Relaxed crystal structures

Bi2O3 (P63mc), relaxed in PBE:
{"group": "P6_3mc", "cell": {"a": 7.791, "c": 6.026}, "sites": [["Bi", "2b", "1/3", "2/3", 0.48], ["Bi", "6c", 0.1742, 0.8258, -0.0297], ["O", "6c", 0.1281, 0.8719, 0.3618], ["O", "6c", 0.4605, 0.5395, 0.6982]]}

Bi2O3 (Pnma), relaxed in PBE:
{"group": "Pnma", "cell": {"a": 6.337, "b": 3.585, "c": 13.921}, "sites": [["Bi", "4c", 0.7376, 0.25, 0.5679], ["Bi", "4c", 0.2371, 0.25, 0.1845], ["O", "4c", 0.0454, 0.25, 0.3851], ["O", "4c", 0.6308, 0.25, 0.7236], ["O", "4c", 0.3544, 0.25, 0.5611]]}

Bi2O3 (R32), relaxed in PBE:
{"group": "R32", "cell": {"a": 6.234, "c": 8.155}, "sites": [["Bi", "6c", 0, 0, 0.3019], ["O", "9e", 0.2581, 0, 0.5]]}

Bi2O3 (P21/c), relaxed in PBE:
{"group": "P2_1/c", "cell": {"a": 3.849, "b": 6.118, "c": 14.69, "beta": 105.42}, "sites": [["Bi", "4e", -0.0718, 0.2438, 0.3104], ["Bi", "4e", 0.2988, 0.2352, 0.5678], ["O", "4e", 0.092, 0.5623, 0.3827], ["O", "4e", 0.2304, 0.6451, 0.0606], ["O", "4e", 0.4493, 0.1099, 0.7204]]}

Bi2O3 (R-3m), relaxed in PBE:
{"group": "R-3m", "cell": {"a": 3.657, "c": 26.326}, "sites": [["Bi", "6c", 0, 0, 0.3942], ["O", "6c", 0, 0, 0.2388], ["O", "3a", 0, 0, 0]]}

Bi2O3 (Pnma), relaxed in PBE:
{"group": "Pnma", "cell": {"a": 6.493, "b": 8.718, "c": 5.933}, "sites": [["Bi", "4c", 0.0254, 0.25, 0.9875], ["Bi", "4b", 0, 0, 0.5], ["O", "4c", 0.4304, 0.25, 0.1619], ["O", "8d", 0.3234, 0.0728, 0.6562]]}

Bi2O3 (Cmc21), relaxed in PBE:
{"group": "Cmc2_1", "cell": {"a": 3.501, "b": 11.075, "c": 8.785}, "sites": [["Bi", "4a", 0, -0.0109, 0], ["Bi", "4a", 0, 0.2582, 0.2009], ["O", "4a", 0, 0.8949, 0.2267], ["O", "4a", 0, 0.6204, 0.0924], ["O", "4a", 0, 0.6555, 0.4794]]}
